Relaxed structures from a DFT study of an O vacancy holding one H in amorphous In-Ga-Zn oxide (In:Ga:Zn = 3:2:1)

They can include metastable forms and reference structures, such as a clean host or a free molecule. Learned potentials proposed many of the starting structures, and made any amorphous part.

A periodic cell (Ga24HIn36O101Zn12, charge +1), relaxed in r2SCAN:
174
Lattice="13.0886 0 0 0 13.0886 0 0 0 13.0886" pbc="T T T"
O 5.14 2.96 0.06
O 8.3 9.979 0.063
O 3.036 10.928 0.116
O 2.972 0.718 0.243
O 3.829 5.41 0.419
Ga 7.535 8.317 0.358
O 10.663 0.506 0.512
O 3.225 8.262 0.633
In 12.578 7.373 0.658
O 0.172 1.326 0.79
O 10.745 8.36 0.931
O 5.442 10.446 1.117
In 7.185 11.585 1.139
O 7.985 4.738 1.154
O 11.837 5.432 1.198
O 10.381 3.374 1.265
O 0.457 9.241 1.252
Ga 1.867 1.582 1.429
Ga 8.561 2.965 1.363
Zn 4.789 6.963 1.385
O 5.718 0.163 1.52
In 3.771 12.29 1.557
In 0.827 4.715 1.739
Zn 11.658 1.965 1.773
In 4.428 3.922 1.786
O 2.316 3.302 1.897
O 10.976 10.981 1.855
O 7.664 7.784 2.134
O 5.675 5.554 2.325
O 1.038 6.72 2.264
Zn 2.164 8.448 2.27
Zn 10.244 12.676 2.337
Ga 7.47 5.865 2.644
In 9.702 8.173 2.748
O 8.413 12.075 2.697
O 2.53 0.557 2.794
Zn 5.057 9.683 2.881
In 12.588 10.166 2.88
Zn 6.278 1.328 3.04
O 8.011 2.29 2.979
O 12.616 3.484 3.028
In 10.839 4.69 3.005
O 4.121 8.037 3.081
O 11.468 0.775 3.301
O 9.412 6.143 3.252
O 3.755 11.144 3.324
O 4.862 2.649 3.422
O 1.165 9.078 3.846
O 0.519 11.754 3.831
H 12.023 6.059 3.974
O 11.209 9.014 3.982
O 6.324 10.518 4.127
Ga 12.952 0.304 4.217
O 7.272 5.267 4.439
In 0.581 6.961 4.386
Ga 7.774 12.145 4.428
In 3.161 1.553 4.493
O 6.1 13.086 4.527
Ga 0.19 3.445 4.74
O 1.315 4.863 4.694
O 4.125 5.411 4.673
Ga 4.076 7.256 4.732
Ga 8.655 2.356 4.817
O 9.985 3.727 4.8
O 8.745 8.248 4.832
In 2.161 10.758 4.77
O 0.955 1.748 4.93
Ga 4.845 11.694 4.895
O 8.943 0.478 4.999
In 5.668 3.996 4.992
In 8.83 6.157 5.43
O 2.434 7.392 5.549
In 6.967 9.1 5.48
O 3.274 12.744 5.481
O 6.965 2.484 5.602
In 10.165 9.685 5.638
Ga 2.831 4.705 5.745
O 5.547 7.578 5.775
O 4.041 10.216 5.811
O 8.411 10.945 5.753
O 3.546 3.008 5.88
O 12.356 0.105 5.989
O 12.931 7.292 6.343
In 10.317 0.21 6.52
Zn 6.151 1.003 6.504
O 12.536 3.538 6.498
O 0.978 10.339 6.56
O 10.466 5.688 6.682
O 11.047 11.19 6.705
Ga 10.67 3.823 6.776
O 9.592 2.322 6.882
O 5.77 4.689 7.057
In 1.442 8.394 7.092
O 5.94 12.248 7.087
In 0.23 1.522 7.226
Ga 6.029 6.501 7.218
O 7.829 6.809 7.232
Ga 12.816 11.563 7.153
Ga 11.426 7.111 7.348
O 2.377 5.203 7.45
O 10.218 8.504 7.408
Zn 2.985 12.536 7.424
O 6.754 9.488 7.542
Zn 4.988 10.316 7.495
In 7.773 11.386 7.843
O 1.081 12.743 7.894
O 4.002 1.016 8
Zn 0.659 4.537 8.06
O 9.125 12.956 8.219
O 11.615 1.078 8.411
O 6.551 1.787 8.421
Ga 6.162 3.649 8.538
In 8.621 1.936 8.737
O 1.003 2.744 8.704
In 8.214 8.243 8.704
O 3.795 11.166 8.743
O 5.218 6.991 8.784
O 2.497 8.273 8.846
O 10.803 4.026 8.863
O 12.316 7.837 8.865
In 3.256 6.211 8.999
In 3.03 2.452 9.111
O 7.937 3.958 9.127
O 9.078 10.209 9.15
O 12.2 11.304 9.07
In 11.066 9.551 9.194
In 5.307 13.058 9.257
O 4.59 3.891 9.5
O 6.805 11.765 9.691
Ga 9.397 4.9 9.755
O 1.078 5.4 9.805
O 9.479 6.756 9.768
Ga 3.076 9.818 9.816
In 10.644 12.675 9.769
In 0.804 12.397 10.024
In 11.635 2.419 10.072
O 2.352 0.622 10.25
O 9.72 1.453 10.476
In 13.003 6.909 10.541
O 7.325 8.688 10.562
O 1.576 10.553 10.575
In 5.654 7.468 10.874
O 12.394 0.523 10.974
O 3.758 6.29 10.986
O 4.962 0.976 11.087
O 4.27 9.215 11.086
In 7.955 10.75 11.071
O 10.789 9.019 11.233
O 2.754 3.104 11.289
Zn 1.041 4.021 11.395
O 6.421 5.46 11.471
Ga 9.963 7.397 11.482
O 9.861 11.736 11.476
Ga 3.23 1.296 11.677
O 12.246 3.52 11.695
In 4.592 4.36 11.678
O 9.469 4.567 11.66
O 11.487 6.379 11.876
O 0.83 8.012 12.023
Zn 9.176 0.569 12.281
O 7.414 12.529 12.396
Ga 7.915 5.268 12.478
In 2.49 6.718 12.569
O 8.573 7.029 12.605
In 1.202 10.134 12.605
O 12.63 11.408 12.575
Ga 11.11 4.591 12.718
Ga 12.296 0.116 12.809
In 6.181 1.187 12.766
O 0.976 5.345 12.814
Ga 4.35 9.564 12.933
O 8.05 2.045 12.994
O 5.765 8.026 13.006
In 10.699 10.333 12.978

A periodic cell (Ga24HIn36O101Zn12, charge +1), relaxed in HSE06:
174
Lattice="13.0886 0 0 0 13.0886 0 0 0 13.0886" pbc="T T T"
O 5.134 2.949 0.041
O 8.287 9.978 0.056
O 2.948 0.704 0.232
O 3.022 10.902 0.155
O 3.841 5.399 0.399
Ga 7.533 8.318 0.361
O 10.654 0.5 0.508
O 3.223 8.236 0.637
In 12.58 7.374 0.669
O 0.164 1.299 0.807
O 10.757 8.36 0.95
O 5.444 10.436 1.118
In 7.172 11.583 1.128
O 7.989 4.742 1.153
O 11.838 5.434 1.198
O 10.38 3.377 1.276
O 0.455 9.234 1.253
Ga 1.862 1.58 1.423
Ga 8.56 2.968 1.351
Zn 4.789 6.947 1.387
O 5.706 0.158 1.504
In 3.764 12.296 1.551
In 0.822 4.72 1.738
Zn 11.649 1.953 1.775
In 4.428 3.908 1.76
O 11 10.991 1.83
O 2.305 3.308 1.865
O 7.686 7.764 2.127
O 5.674 5.53 2.321
O 1.031 6.711 2.28
Zn 2.156 8.437 2.274
Zn 10.232 12.659 2.331
Ga 7.466 5.858 2.644
O 8.393 12.046 2.692
O 2.557 0.576 2.782
In 9.709 8.149 2.751
Zn 5.048 9.696 2.889
In 12.584 10.167 2.875
Zn 6.26 1.327 3.039
O 8.005 2.282 2.958
O 12.62 3.512 3.038
In 10.839 4.682 3.008
O 4.133 8.035 3.083
O 11.452 0.768 3.304
O 9.428 6.135 3.271
O 3.747 11.16 3.321
O 4.858 2.666 3.412
O 1.153 9.092 3.846
O 0.496 11.765 3.836
H 12.034 6.082 3.995
O 11.174 9.049 3.964
Ga 12.931 0.315 4.23
O 6.306 10.505 4.16
O 7.28 5.279 4.441
In 0.593 6.953 4.402
Ga 7.76 12.127 4.423
In 3.151 1.56 4.49
O 6.095 13.074 4.521
Ga 0.199 3.448 4.746
O 1.325 4.862 4.732
O 4.145 5.419 4.71
Ga 4.09 7.259 4.732
Ga 8.651 2.348 4.784
O 9.987 3.704 4.791
O 8.736 8.245 4.838
In 2.147 10.783 4.75
O 0.952 1.75 4.899
Ga 4.828 11.7 4.891
O 8.925 0.473 4.989
In 5.678 4 4.986
In 8.821 6.175 5.442
O 2.44 7.421 5.523
In 6.972 9.096 5.495
O 3.274 12.765 5.479
O 6.968 2.483 5.573
In 10.157 9.687 5.633
Ga 2.85 4.7 5.763
O 5.545 7.588 5.793
O 4.008 10.247 5.818
O 8.416 10.944 5.75
O 3.556 3.006 5.867
O 12.343 0.156 6.009
O 12.956 7.316 6.364
In 10.301 0.195 6.488
Zn 6.17 0.999 6.496
O 12.531 3.531 6.493
O 0.981 10.367 6.546
O 11.064 11.212 6.636
O 10.467 5.688 6.668
Ga 10.672 3.818 6.762
O 9.618 2.303 6.886
In 1.477 8.439 7.045
O 5.799 4.678 7.063
Ga 12.809 11.573 7.149
O 5.969 12.245 7.094
Ga 6.023 6.493 7.227
O 7.82 6.821 7.24
In 0.211 1.535 7.258
Ga 11.433 7.117 7.336
O 10.241 8.517 7.389
Zn 2.982 12.545 7.43
O 2.413 5.264 7.452
O 6.761 9.498 7.538
Zn 4.995 10.342 7.483
In 7.788 11.382 7.846
O 1.066 12.747 7.899
O 4.026 0.995 8.026
Zn 0.713 4.555 8.06
O 9.159 12.94 8.206
O 6.585 1.77 8.403
O 11.641 1.101 8.472
Ga 6.185 3.629 8.537
O 1.101 2.764 8.622
In 8.643 1.926 8.719
In 8.194 8.243 8.712
O 5.21 6.987 8.79
O 2.483 8.322 8.823
O 3.809 11.172 8.755
O 10.786 4.016 8.875
O 12.255 7.8 8.9
In 3.23 6.293 9.004
In 3.069 2.434 9.122
O 7.948 3.934 9.137
O 9.077 10.181 9.14
O 12.179 11.29 9.051
In 11.058 9.534 9.207
In 5.338 13.051 9.257
O 4.64 3.823 9.526
O 6.837 11.772 9.691
Ga 9.389 4.897 9.757
O 1.078 5.421 9.811
O 9.444 6.751 9.776
Ga 3.075 9.846 9.829
In 10.652 12.673 9.772
In 0.791 12.409 10.019
In 11.582 2.419 10.116
O 2.322 0.64 10.257
O 9.701 1.436 10.47
In 12.995 6.907 10.555
O 7.297 8.697 10.552
O 1.58 10.584 10.594
In 5.648 7.468 10.883
O 12.382 0.502 10.993
O 3.751 6.284 10.976
O 4.955 0.925 11.098
O 4.248 9.207 11.101
In 7.961 10.743 11.068
O 10.771 9.015 11.24
O 2.765 3.099 11.286
Zn 1.054 4.029 11.392
O 6.416 5.471 11.485
Ga 9.958 7.39 11.475
O 9.861 11.717 11.46
Ga 3.228 1.289 11.674
O 12.246 3.529 11.692
In 4.601 4.354 11.664
O 9.471 4.58 11.668
O 11.483 6.384 11.88
O 0.829 8.004 12.027
Zn 9.165 0.559 12.281
O 7.415 12.525 12.401
Ga 7.915 5.281 12.48
In 2.496 6.707 12.566
O 8.569 7.038 12.598
In 1.196 10.132 12.611
O 12.624 11.388 12.584
Ga 11.115 4.603 12.718
Ga 12.288 0.092 12.824
In 6.179 1.18 12.759
O 0.984 5.346 12.821
Ga 4.34 9.55 12.948
O 8.037 2.041 12.996
O 5.766 8.024 13.009
In 10.698 10.323 12.976
